Relaxed structures: Pm-3m VRh3(110) on P21/c La2Si2O7(011)

4 cells of VRh3(110) on 1 of La2Si2O7(011), with [1-10] along [100]; the film is strained by +4.7% and +1.7% in the plane and −1.7% along its normal. The learned potential PET-MAD placed the film on the substrate, for up to three pairs of terminations. DFT then relaxed up to 6 Å on each side of the interface, with the rest of the substrate held and the rest of the film rigid, and the same atoms of each slab alone.

The strained slab of Pm-3m VRh3(110) alone (60 Rh and 20 V atoms), relaxed in r2SCAN+rVV10:
80
Lattice="5.4243 0 0 -0.0936 15.7818 0 0 0 25.6" pbc="T T F"
Rh 1.302 2.675 7.059
Rh 1.257 6.62 7.061
Rh 1.257 10.566 7.061
Rh 1.212 14.513 7.06
V 4.01 2.678 7.171
V 3.998 6.624 7.171
V 3.963 10.569 7.171
V 3.944 14.514 7.171
Rh 2.688 0.699 8.075
Rh 5.344 0.707 8.072
Rh 5.32 4.639 8.072
Rh 2.663 4.656 8.075
Rh 2.641 8.588 8.074
Rh 5.297 8.598 8.072
Rh 2.618 12.548 8.074
Rh 5.275 12.531 8.072
V 1.298 2.678 9.48
Rh 3.996 2.676 9.495
V 1.276 6.624 9.481
Rh 3.981 6.622 9.494
V 1.252 10.57 9.481
Rh 3.947 10.567 9.494
V 1.23 14.515 9.481
Rh 3.938 14.513 9.495
Rh 2.654 0.702 10.785
Rh 5.381 0.705 10.786
Rh 5.357 4.648 10.785
Rh 2.63 4.652 10.785
Rh 2.606 8.593 10.785
Rh 5.333 8.597 10.786
Rh 2.583 12.543 10.785
Rh 5.31 12.537 10.785
Rh 1.295 2.677 12.107
V 4.007 2.677 12.107
Rh 1.271 6.623 12.107
V 3.984 6.623 12.107
Rh 1.248 10.568 12.107
V 3.96 10.568 12.107
Rh 1.225 14.513 12.107
V 3.937 14.513 12.107
Rh 2.663 0.704 13.416
Rh 5.375 0.704 13.416
Rh 2.639 4.65 13.416
Rh 5.351 4.65 13.416
Rh 2.616 8.595 13.416
Rh 5.328 8.595 13.416
Rh 2.592 12.541 13.416
Rh 5.304 12.541 13.416
V 1.298 2.679 14.748
Rh 4.006 2.677 14.694
V 1.274 6.625 14.748
Rh 3.982 6.623 14.694
V 1.251 10.57 14.748
Rh 3.959 10.568 14.694
V 1.227 14.516 14.748
Rh 3.936 14.514 14.694
Rh 2.654 0.699 16.005
Rh 5.383 0.707 16.006
Rh 2.631 4.645 16.005
Rh 5.36 4.652 16.006
Rh 2.608 8.59 16.005
Rh 5.336 8.597 16.006
Rh 2.584 12.536 16.005
Rh 5.313 12.543 16.006
Rh 1.294 2.676 17.271
Rh 1.271 6.622 17.271
Rh 1.247 10.567 17.271
Rh 1.224 14.513 17.271
V 4.014 2.683 17.414
V 3.991 6.629 17.414
V 3.967 10.574 17.414
V 3.944 14.52 17.414
Rh 2.729 0.714 18.53
Rh 5.318 0.694 18.532
Rh 5.294 4.639 18.532
Rh 2.706 4.66 18.53
Rh 2.683 8.605 18.53
Rh 5.271 8.584 18.532
Rh 5.248 12.53 18.532
Rh 2.659 12.551 18.53

The interface (24 La, 84 O, 60 Rh, 24 Si and 20 V atoms), relaxed in r2SCAN+rVV10:
212
Lattice="5.4243 0 0 -0.0936 15.7818 0 0 0 48" pbc="T T F"
La 4.159 8.813 6.519
La 4.361 2.788 6.724
O 2.598 10.458 6.736
O 1.254 2.454 6.952
O -0.059 10.707 7.095
O 0.51 7.665 7.178
O 4.003 0.796 7.337
La 3.93 12.674 7.728
Si 1.398 10.665 7.829
O 2.923 4.249 7.923
O 0.158 4.462 7.995
O 3.037 7.548 8.043
Si 1.486 3.535 8.127
O 5.3 14.545 8.403
Si 1.482 7.847 8.469
O 1.75 12.05 8.561
Si 4.056 15.571 8.585
O 2.789 14.564 8.718
O 1.398 9.43 8.899
La 4.201 5.778 9.37
O 1.453 2.929 9.67
O 0.997 6.945 9.702
O 4.534 12.316 9.815
O 4.272 0.711 9.933
La 1.281 13.653 10.309
O 3.96 10.018 10.889
Si 1.524 3.777 11.057
O 2.748 4.847 11.055
O 3.736 7.356 11.142
Si 4.138 11.605 11.202
O 0.158 4.639 11.336
Si 4.211 0.273 11.483
O -0.082 15.005 11.834
Si 3.972 8.756 11.879
O 2.79 12.223 11.868
O 2.753 15.262 11.91
La 1.401 6.818 12.034
O -0.044 11.924 12.198
O 1.871 2.879 12.348
O 4.497 1.539 12.439
O 5.337 8.669 12.774
O 2.748 8.839 12.982
La 4.075 3.812 13.173
La 1.358 0.878 13.332
La 4.066 13.662 13.606
La 1.349 10.728 13.765
O 2.677 5.701 13.957
O 0.087 5.87 14.164
O 0.927 13.001 14.499
O 3.553 11.661 14.591
O 0.044 2.616 14.74
La 4.023 7.722 14.905
O 2.578 15.059 15.029
O 2.634 2.317 15.071
Si 1.452 5.784 15.06
O -0.011 15.317 15.105
Si 1.214 14.267 15.454
O 5.299 9.881 15.562
Si 1.278 2.92 15.752
O 1.738 7.153 15.86
Si 3.943 10.743 15.856
O 2.71 9.691 15.965
O 1.448 4.509 16.061
La 4.108 0.986 16.545
O 1.217 13.835 17.017
O 0.888 2.108 17.088
O 4.537 7.585 17.131
O 4.113 11.64 17.202
La 1.317 8.707 17.673
O 3.976 5.184 18.157
O 2.715 0.002 18.253
O 3.686 2.54 18.359
Si 1.388 14.732 18.363
Si 4.147 6.773 18.466
O 0.031 15.594 18.657
Si 4.117 11.208 18.765
O 2.79 7.377 19.148
O 5.342 10.158 19.113
Si 3.973 3.909 19.159
O 2.753 10.415 19.19
La 1.401 1.971 19.314
O 5.38 7.077 19.478
O 1.778 13.814 19.628
O 4.404 12.474 19.719
O 5.337 3.823 20.054
O 2.748 3.993 20.262
La 3.982 14.747 20.453
La 1.264 11.813 20.612
La 4.066 8.816 20.886
La 1.349 5.881 21.045
O 2.677 0.854 21.237
O 0.087 1.024 21.444
O 0.927 8.154 21.779
O 3.553 6.814 21.871
O -0.049 13.551 22.02
La 4.023 2.875 22.185
O -0.024 10.488 22.236
Si 1.449 0.911 22.325
O 2.578 10.213 22.309
O 2.521 13.217 22.366
Si 1.176 9.458 22.729
O 5.307 5.049 22.842
O 1.716 2.302 23.075
O 2.722 4.831 23.127
Si 3.944 5.902 23.13
Si 1.173 13.826 23.066
O 1.365 15.425 23.343
La 4.003 11.847 23.725
O 0.934 9.301 24.33
O 0.798 13.016 24.417
O 4.473 2.856 24.494
O 4.041 6.75 24.513
La 1.327 3.907 24.798
O 4.268 0.37 25.246
O 3.597 13.523 25.355
O 2.681 10.895 25.482
Si 4.005 1.932 25.708
Si 1.487 9.833 25.8
Si 4.085 6.09 26.016
O 2.444 2.122 26.084
Si 4.066 14.819 26.15
O 0 5.21 26.168
O 2.719 5.28 26.273
O 0.392 10.782 26.625
La 1.636 12.808 26.604
O 1.831 8.583 26.714
O 4.934 2.191 27.028
O 0.01 14.652 27.041
O 4.304 7.235 27.155
O 2.909 14.969 27.322
La 1.296 6.668 27.586
La 1.36 0.907 27.702
Rh 0.225 10.649 28.778
Rh 4.257 2.644 28.983
Rh 4.255 14.548 28.999
Rh 4.068 6.821 29.138
V 4.678 12.333 30.102
Rh 2.077 12.509 30.121
Rh 2.029 4.707 30.173
Rh 2.04 8.682 30.197
V 4.672 8.846 30.209
Rh 2.007 0.747 30.324
V 4.594 0.746 30.318
V 4.582 4.689 30.259
Rh 0.577 2.764 31.25
Rh 0.524 6.703 31.201
Rh 0.495 14.433 31.183
Rh 3.286 2.769 31.425
Rh 0.698 10.637 31.376
Rh 3.394 10.615 31.355
Rh 3.213 14.489 31.405
Rh 3.16 6.668 31.507
V 1.955 4.699 32.626
V 2.066 0.687 32.738
Rh 4.773 0.725 32.695
Rh 4.745 4.714 32.714
V 1.934 8.623 32.661
Rh 4.699 8.629 32.692
V 1.916 12.617 32.657
Rh 4.676 12.572 32.711
Rh 0.685 2.702 33.94
Rh 0.685 6.685 33.926
Rh 0.636 14.53 33.911
Rh 3.402 2.696 34.02
Rh 3.413 6.671 34.049
Rh 0.598 10.612 33.998
Rh 3.322 10.605 33.997
Rh 3.347 14.551 34.014
Rh 2.036 0.74 35.293
V 4.749 0.74 35.293
Rh 2.013 4.686 35.293
V 4.725 4.686 35.293
Rh 1.99 8.631 35.293
V 4.702 8.631 35.293
Rh 1.966 12.577 35.293
V 4.678 12.577 35.293
Rh 0.658 2.715 36.571
Rh 3.365 2.713 36.615
Rh 0.635 6.66 36.571
Rh 3.342 6.658 36.615
Rh 0.611 10.606 36.571
Rh 3.318 10.604 36.615
Rh 3.295 14.549 36.615
Rh 0.588 14.551 36.571
Rh 4.75 0.741 37.832
Rh 4.726 4.686 37.832
Rh 4.703 8.632 37.832
Rh 4.68 12.577 37.832
V 2.058 0.74 37.961
V 2.035 4.685 37.961
V 2.011 8.63 37.961
V 1.988 12.576 37.961
Rh 0.743 2.715 39.153
Rh 0.719 6.661 39.153
Rh 0.696 10.606 39.153
Rh 0.672 14.552 39.153
Rh 3.399 2.715 39.301
Rh 3.376 6.661 39.301
Rh 3.352 10.606 39.301
Rh 3.329 14.552 39.301
V 4.778 0.736 40.278
V 4.754 4.682 40.278
V 4.731 8.627 40.278
V 4.707 12.573 40.278
Rh 1.944 0.743 40.442
Rh 1.921 4.689 40.442
Rh 1.898 8.634 40.442
Rh 1.874 12.58 40.442
Rh 5.134 2.709 41.526
Rh 5.11 6.654 41.526
Rh 5.087 10.6 41.526
Rh 5.064 14.545 41.526

The strained slab of Pm-3m VRh3(110) alone (60 Rh and 20 V atoms), relaxed in r2SCAN+rVV10:
80
Lattice="5.4243 0 0 -0.0936 15.7818 0 0 0 25.6" pbc="T T F"
Rh 4.448 2.694 6.557
Rh 4.483 6.645 6.556
Rh 4.482 10.591 6.556
Rh 4.444 14.521 6.558
Rh 2.103 0.726 7.673
Rh 2.079 4.665 7.674
Rh 2.044 8.611 7.674
Rh 2.019 12.56 7.676
V 4.699 0.726 7.803
V 4.675 4.668 7.803
V 4.677 8.616 7.803
V 4.66 12.556 7.801
Rh 0.658 2.695 8.794
Rh 0.646 6.636 8.805
Rh 0.629 10.582 8.813
Rh 0.602 14.536 8.808
Rh 3.331 2.697 8.927
Rh 3.319 6.642 8.915
Rh 3.298 10.587 8.911
Rh 3.274 14.533 8.914
V 2.05 0.717 10.131
V 2.026 4.672 10.132
V 1.997 8.616 10.129
V 1.973 12.56 10.13
Rh 4.788 0.722 10.228
Rh 4.764 4.667 10.228
Rh 4.731 8.612 10.23
Rh 4.708 12.559 10.229
Rh 0.71 2.695 11.466
Rh 3.416 2.696 11.523
Rh 0.683 6.641 11.469
Rh 3.387 6.638 11.519
Rh 0.66 10.586 11.471
Rh 3.364 10.587 11.518
Rh 0.636 14.53 11.469
Rh 3.34 14.533 11.518
Rh 2.066 0.722 12.805
V 4.778 0.722 12.805
Rh 2.043 4.668 12.805
V 4.755 4.668 12.805
Rh 2.019 8.613 12.805
V 4.731 8.613 12.805
Rh 1.996 12.559 12.805
V 4.708 12.559 12.805
Rh 0.688 2.697 14.082
Rh 3.395 2.695 14.126
Rh 0.664 6.642 14.082
Rh 3.371 6.64 14.126
Rh 0.641 10.588 14.082
Rh 3.348 10.586 14.126
Rh 0.617 14.533 14.082
Rh 3.324 14.531 14.126
Rh 4.779 0.723 15.343
Rh 4.756 4.668 15.343
Rh 4.733 8.614 15.343
Rh 4.709 12.559 15.343
V 2.088 0.721 15.472
V 2.064 4.667 15.472
V 2.041 8.612 15.472
V 2.017 12.558 15.472
Rh 0.772 2.697 16.665
Rh 0.749 6.643 16.665
Rh 0.725 10.588 16.665
Rh 0.702 14.534 16.665
Rh 3.429 2.697 16.812
Rh 3.405 6.643 16.812
Rh 3.382 10.588 16.812
Rh 3.358 14.534 16.812
V 4.807 0.718 17.789
V 4.784 4.664 17.789
V 4.76 8.609 17.789
V 4.737 12.555 17.789
Rh 1.974 0.725 17.953
Rh 1.951 4.671 17.953
Rh 1.927 8.616 17.953
Rh 1.904 12.562 17.953
Rh 5.163 2.691 19.038
Rh 5.14 6.636 19.038
Rh 5.117 10.582 19.038
Rh 5.093 14.527 19.038

The interface (24 La, 84 O, 60 Rh, 24 Si and 20 V atoms), relaxed in r2SCAN+rVV10:
212
Lattice="5.4243 0 0 -0.0936 15.7818 0 0 0 48" pbc="T T F"
La 4.159 8.813 6.895
La 4.361 2.788 7.101
O 2.598 10.458 7.112
O 1.254 2.454 7.328
O -0.059 10.707 7.471
O 0.51 7.665 7.554
O 4.003 0.796 7.713
La 3.93 12.674 8.104
Si 1.398 10.665 8.205
O 2.923 4.249 8.299
O 0.158 4.462 8.371
O 3.037 7.548 8.419
Si 1.486 3.535 8.504
Si 1.482 7.847 8.845
O 5.3 14.545 8.779
O 1.75 12.05 8.937
Si 4.056 15.571 8.961
O 2.789 14.564 9.094
O 1.398 9.43 9.275
La 4.201 5.778 9.746
O 1.453 2.929 10.046
O 0.997 6.945 10.078
O 4.534 12.316 10.191
O 4.272 0.711 10.309
La 1.281 13.653 10.685
O 3.96 10.018 11.265
Si 1.524 3.777 11.433
O 2.748 4.847 11.431
O 3.736 7.356 11.518
Si 4.138 11.605 11.578
O 0.158 4.639 11.712
Si 4.211 0.273 11.86
O 2.79 12.223 12.244
O -0.082 15.005 12.21
Si 3.972 8.756 12.255
O 2.753 15.262 12.286
La 1.401 6.818 12.41
O -0.044 11.924 12.574
O 1.871 2.879 12.724
O 4.497 1.539 12.815
O 5.337 8.669 13.15
O 2.748 8.839 13.358
La 4.075 3.812 13.549
La 1.358 0.878 13.708
La 4.066 13.662 13.982
La 1.349 10.728 14.142
O 2.677 5.701 14.333
O 0.087 5.87 14.54
O 0.927 13.001 14.876
O 3.553 11.661 14.967
O 0.044 2.616 15.116
La 4.023 7.722 15.281
O 2.634 2.317 15.447
Si 1.452 5.784 15.436
O 2.578 15.059 15.405
O -0.011 15.317 15.481
Si 1.214 14.267 15.83
O 5.299 9.881 15.938
Si 1.278 2.92 16.129
O 1.738 7.153 16.236
Si 3.943 10.743 16.232
O 2.71 9.691 16.341
O 1.448 4.509 16.438
La 4.108 0.986 16.921
O 1.217 13.835 17.393
O 0.888 2.108 17.464
O 4.537 7.585 17.507
O 4.113 11.64 17.578
La 1.317 8.707 18.049
O 3.976 5.184 18.533
O 2.715 0.002 18.629
O 3.686 2.54 18.735
Si 1.388 14.732 18.739
Si 4.147 6.773 18.842
O 0.031 15.594 19.033
Si 4.117 11.208 19.141
Si 3.973 3.909 19.535
O 2.79 7.377 19.524
O 5.342 10.158 19.49
O 2.753 10.415 19.566
La 1.401 1.971 19.69
O 5.38 7.077 19.855
O 1.778 13.814 20.004
O 4.404 12.474 20.095
O 5.337 3.823 20.43
O 2.748 3.993 20.638
La 3.982 14.747 20.829
La 1.264 11.813 20.988
La 4.066 8.816 21.262
La 1.349 5.881 21.422
O 2.677 0.854 21.613
O 0.087 1.024 21.82
O 3.553 6.814 22.247
O 0.927 8.154 22.156
O -0.049 13.551 22.396
La 4.023 2.875 22.561
Si 1.448 0.949 22.687
O 2.578 10.213 22.685
O 0.011 10.446 22.774
O 2.484 13.251 22.766
Si 1.228 9.402 23.14
O 5.282 5.055 23.25
O 1.68 2.368 23.393
Si 1.154 13.899 23.449
O 2.699 4.844 23.513
Si 3.917 5.916 23.519
O 1.372 15.499 23.724
La 4.055 11.915 24.172
O 1.185 8.951 24.743
O 0.659 13.274 24.843
O 4.381 2.788 24.907
O 3.991 6.801 24.887
La 1.261 3.91 25.163
O 2.488 11.039 25.695
O 3.346 13.653 25.713
Si 1.246 10.052 25.974
O 4.342 0.447 26.075
O -0.061 10.982 26.1
Si 3.884 2.045 26.233
Si 4.038 6.09 26.381
O 2.297 2.109 26.487
O 0.01 5.327 26.492
O 2.675 5.272 26.545
Si 3.836 14.78 26.699
La 1.429 12.755 26.946
La 1.334 7.104 27.448
O 4.77 2.531 27.507
O 4.1 7.248 27.538
O 1.488 9.394 27.457
O 5.183 14.406 27.546
La 0.955 0.794 27.848
O 2.593 14.937 27.758
Rh 1.755 10.19 29.519
Rh 4.485 2.679 29.593
Rh 4.357 6.555 29.595
Rh 4.387 10.316 29.593
Rh 5.11 14.195 29.635
Rh 1.881 2.822 29.664
Rh 1.82 6.291 29.775
Rh 2.643 14.606 29.877
V 3.164 0.94 30.804
V 3.174 8.455 30.808
V 3.074 12.014 30.833
Rh 0.388 0.586 30.945
V 3.283 4.472 30.923
Rh 0.5 12.225 30.873
Rh 0.35 4.533 31.025
Rh 0.373 8.37 30.965
Rh 4.34 14.328 32.093
Rh 1.755 2.515 32.208
Rh 4.474 2.52 32.209
Rh 4.422 6.477 32.204
Rh 1.79 10.313 32.161
Rh 4.479 10.378 32.177
Rh 1.564 14.313 32.221
Rh 1.713 6.48 32.265
V 0.462 0.483 33.44
V 0.375 12.398 33.391
Rh 3.119 0.512 33.464
Rh 3.111 4.488 33.523
V 0.372 4.551 33.505
V 0.409 8.368 33.493
Rh 3.111 8.417 33.526
Rh 3.064 12.362 33.453
Rh 1.779 2.501 34.795
Rh 4.492 2.501 34.795
Rh 1.756 6.446 34.795
Rh 4.468 6.446 34.795
Rh 1.733 10.391 34.795
Rh 4.445 10.391 34.795
Rh 1.709 14.337 34.795
Rh 4.421 14.337 34.795
Rh 0.435 0.528 36.105
V 3.147 0.528 36.105
Rh 0.412 4.473 36.105
V 3.124 4.473 36.105
Rh 0.388 8.419 36.105
V 3.1 8.419 36.105
Rh 0.365 12.364 36.105
V 3.077 12.364 36.105
Rh 1.768 2.5 37.421
Rh 4.502 2.501 37.421
Rh 1.744 6.445 37.421
Rh 4.478 6.446 37.421
Rh 1.721 10.391 37.421
Rh 4.455 10.392 37.421
Rh 1.698 14.336 37.421
Rh 4.431 14.337 37.421
V 0.433 0.528 38.712
Rh 3.146 0.528 38.673
V 0.41 4.473 38.712
Rh 3.123 4.473 38.673
V 0.387 8.419 38.712
Rh 3.099 8.419 38.673
V 0.363 12.364 38.712
Rh 3.076 12.364 38.673
Rh 1.803 2.501 40.111
Rh 4.462 2.494 40.11
Rh 1.779 6.447 40.111
Rh 4.439 6.439 40.11
Rh 1.756 10.392 40.111
Rh 4.415 10.385 40.11
Rh 1.733 14.337 40.111
Rh 4.392 14.33 40.11
V 3.15 0.529 41.015
V 3.126 4.475 41.015
V 3.103 8.42 41.015
V 3.08 12.366 41.015
Rh 0.432 0.525 41.141
Rh 0.409 4.47 41.141
Rh 0.386 8.416 41.141
Rh 0.362 12.361 41.141

The strained slab of Pm-3m VRh3(110) alone (60 Rh and 20 V atoms), relaxed in r2SCAN+rVV10:
80
Lattice="5.4243 0 0 -0.0936 15.7818 0 0 0 25.6" pbc="T T F"
Rh 1.852 2.528 7.053
Rh 4.442 2.51 7.053
Rh 1.829 6.474 7.053
Rh 4.419 6.456 7.053
Rh 1.806 10.419 7.053
Rh 4.395 10.401 7.053
Rh 4.372 14.347 7.053
Rh 1.782 14.365 7.053
V 3.158 0.547 8.208
V 3.135 4.493 8.208
V 3.112 8.438 8.208
V 3.088 12.384 8.208
Rh 0.447 0.547 8.339
Rh 0.424 4.493 8.339
Rh 0.4 8.438 8.339
Rh 0.377 12.384 8.339
Rh 1.787 2.519 9.585
Rh 4.508 2.522 9.585
Rh 1.764 6.464 9.585
Rh 4.484 6.468 9.585
Rh 1.74 10.41 9.585
Rh 4.461 10.413 9.585
Rh 1.717 14.355 9.585
Rh 4.437 14.359 9.585
V 0.447 0.547 10.865
Rh 3.159 0.548 10.889
V 0.423 4.492 10.865
Rh 3.135 4.493 10.889
V 0.4 8.438 10.865
Rh 3.112 8.439 10.889
V 0.377 12.383 10.865
Rh 3.088 12.384 10.889
Rh 1.791 2.521 12.183
Rh 4.503 2.521 12.183
Rh 1.768 6.466 12.183
Rh 4.48 6.466 12.183
Rh 1.744 10.411 12.183
Rh 4.456 10.411 12.183
Rh 1.721 14.357 12.183
Rh 4.433 14.357 12.183
Rh 0.447 0.548 13.493
V 3.159 0.548 13.493
Rh 0.423 4.493 13.493
V 3.135 4.493 13.493
Rh 0.4 8.439 13.493
V 3.112 8.439 13.493
Rh 0.376 12.384 13.493
V 3.088 12.384 13.493
Rh 1.779 2.52 14.81
Rh 4.513 2.521 14.81
Rh 1.756 6.465 14.81
Rh 4.49 6.466 14.81
Rh 1.732 10.411 14.81
Rh 4.466 10.412 14.81
Rh 1.709 14.356 14.81
Rh 4.443 14.357 14.81
V 0.445 0.548 16.101
Rh 3.158 0.548 16.062
V 0.421 4.493 16.101
Rh 3.134 4.493 16.062
V 0.398 8.439 16.101
Rh 3.111 8.439 16.062
V 0.375 12.384 16.101
Rh 3.087 12.384 16.062
Rh 1.814 2.521 17.5
Rh 4.474 2.514 17.499
Rh 1.791 6.466 17.5
Rh 4.45 6.459 17.499
Rh 1.768 10.412 17.5
Rh 4.427 10.405 17.499
Rh 1.744 14.357 17.5
Rh 4.403 14.35 17.499
V 3.161 0.549 18.403
V 3.138 4.495 18.403
V 3.114 8.44 18.403
V 3.091 12.385 18.403
Rh 0.444 0.545 18.53
Rh 0.42 4.49 18.53
Rh 0.397 8.435 18.53
Rh 0.374 12.381 18.53
